Relaxed structures: InAs0.4375Sb0.5625/InSb on In0.5625Al0.4375Sb(001)

Each layer is strained to the substrate's lattice, and an alloy is one quasirandom cell.

Bulk InAs0.4375Sb0.5625, strained in its (001) plane (7 As, 16 In and 9 Sb atoms), relaxed in r2SCAN+rVV10:
32
Lattice="9.0057 0 0 0 9.0057 0 0 0 12.5753" pbc="T T T"
In 0.024 4.501 0.599
In 0.096 0.01 0.68
In 4.491 4.387 0.7
In 4.398 0.107 0.78
As 2.213 0.045 2.291
Sb 6.782 0.036 2.304
Sb 2.222 4.475 2.31
Sb 6.793 4.464 2.307
In 2.246 6.861 3.788
In 2.152 2.161 3.903
In 6.753 6.756 3.93
In 6.87 2.245 4.041
As 0.062 2.233 5.532
Sb 4.459 2.236 5.527
Sb 0.052 6.768 5.528
Sb 4.444 6.771 5.528
In 0.1 0.102 7.102
In 0.112 4.397 7.079
In 4.395 0.003 7.213
In 4.382 4.5 7.186
As 2.21 0.029 8.713
Sb 6.785 0.031 8.688
As 2.21 4.471 8.709
Sb 6.783 4.469 8.69
In 2.155 6.752 10.125
In 2.238 2.251 10.22
In 6.871 6.766 10.297
In 6.753 2.235 10.394
As 0.043 2.236 11.759
As 4.45 2.228 11.752
As 0.061 6.774 11.766
Sb 4.465 6.768 11.764

Bulk InSb, strained in its (001) plane (InSb), relaxed in r2SCAN+rVV10:
{"group": "I-4m2", "cell": {"a": 4.503, "c": 6.699}, "sites": [["In", "2a", 0, 0, 0], ["Sb", "2d", 0, 0.5, 0.75]]}

A superlattice of the two layers (9 As, 48 In and 39 Sb atoms), relaxed in r2SCAN:
96
Lattice="9.0057 0 0 0 9.0057 0 0 0 38.9602" pbc="T T T"
In 4.519 4.471 0.724
In 8.993 4.508 0.68
In 0.08 0.001 0.783
In 4.417 0.031 0.82
As 2.231 0.031 2.339
Sb 2.235 4.488 2.328
Sb 6.769 0.021 2.391
Sb 6.775 4.479 2.39
In 2.244 6.853 3.844
In 2.179 2.17 3.929
In 6.754 6.755 4.022
In 6.857 2.246 4.099
As 0.075 2.235 5.554
Sb 4.458 2.237 5.585
Sb 0.061 6.765 5.59
Sb 4.436 6.769 5.59
In 0.103 0.11 7.14
In 0.114 4.388 7.12
In 4.377 4.499 7.237
In 4.389 0.004 7.262
Sb 6.786 0.034 8.725
As 2.207 4.47 8.749
Sb 6.784 4.47 8.726
As 2.207 0.032 8.752
In 2.235 2.251 10.249
In 2.158 6.753 10.155
In 6.875 6.767 10.331
In 6.755 2.239 10.427
As 0.048 2.238 11.783
As 4.443 2.228 11.772
As 0.069 6.774 11.79
Sb 4.462 6.765 11.793
In 0.037 4.502 13.193
In 0.103 0.011 13.268
In 4.471 4.381 13.298
In 4.383 0.111 13.37
Sb 6.78 0.041 14.859
As 2.208 0.051 14.898
Sb 2.216 4.472 14.931
Sb 6.792 4.458 14.864
In 2.246 6.87 16.398
In 2.134 2.157 16.53
In 6.748 6.756 16.456
In 6.885 2.243 16.588
As 0.021 2.226 18.143
Sb 4.495 2.229 18.085
Sb 0.012 6.773 18.088
Sb 4.482 6.777 18.092
In 9.001 0.076 19.697
In 0.024 4.419 19.651
In 4.477 4.496 19.724
In 4.51 0.006 19.774
Sb 6.773 4.487 21.337
Sb 2.232 0.014 21.391
Sb 6.776 0.015 21.4
Sb 2.23 4.485 21.385
In 6.778 6.736 23.02
In 2.231 6.752 23.034
In 2.251 2.25 23.068
In 6.755 2.269 23.053
Sb 4.507 2.255 24.721
Sb 9.002 2.255 24.724
Sb 4.508 6.749 24.677
Sb 9.003 6.749 24.72
In 0 4.503 26.388
In 4.504 4.514 26.373
In 4.506 8.993 26.367
In 9.004 9.004 26.382
Sb 2.256 4.505 28.044
Sb 6.751 4.505 28.045
Sb 2.256 9.003 28.044
Sb 6.751 9.003 28.045
In 2.252 2.254 29.712
In 6.755 2.252 29.71
In 2.253 6.751 29.713
In 6.754 6.753 29.712
Sb 4.505 2.258 31.377
Sb 9.005 2.257 31.384
Sb 4.505 6.748 31.377
Sb 9.004 6.748 31.376
In 4.5 0.001 33.029
In 0.005 8.999 33.038
In 4.516 4.503 33.054
In 8.993 4.508 33.062
Sb 2.256 4.51 34.707
Sb 2.257 8.999 34.702
Sb 6.75 9 34.69
Sb 6.75 4.51 34.752
In 6.756 2.222 36.38
In 2.25 2.251 36.358
In 2.272 6.755 36.382
In 6.736 6.786 36.404
Sb 0.01 2.226 38.031
Sb 4.493 2.224 38.032
Sb 0.011 6.785 38.03
Sb 4.494 6.779 38.093
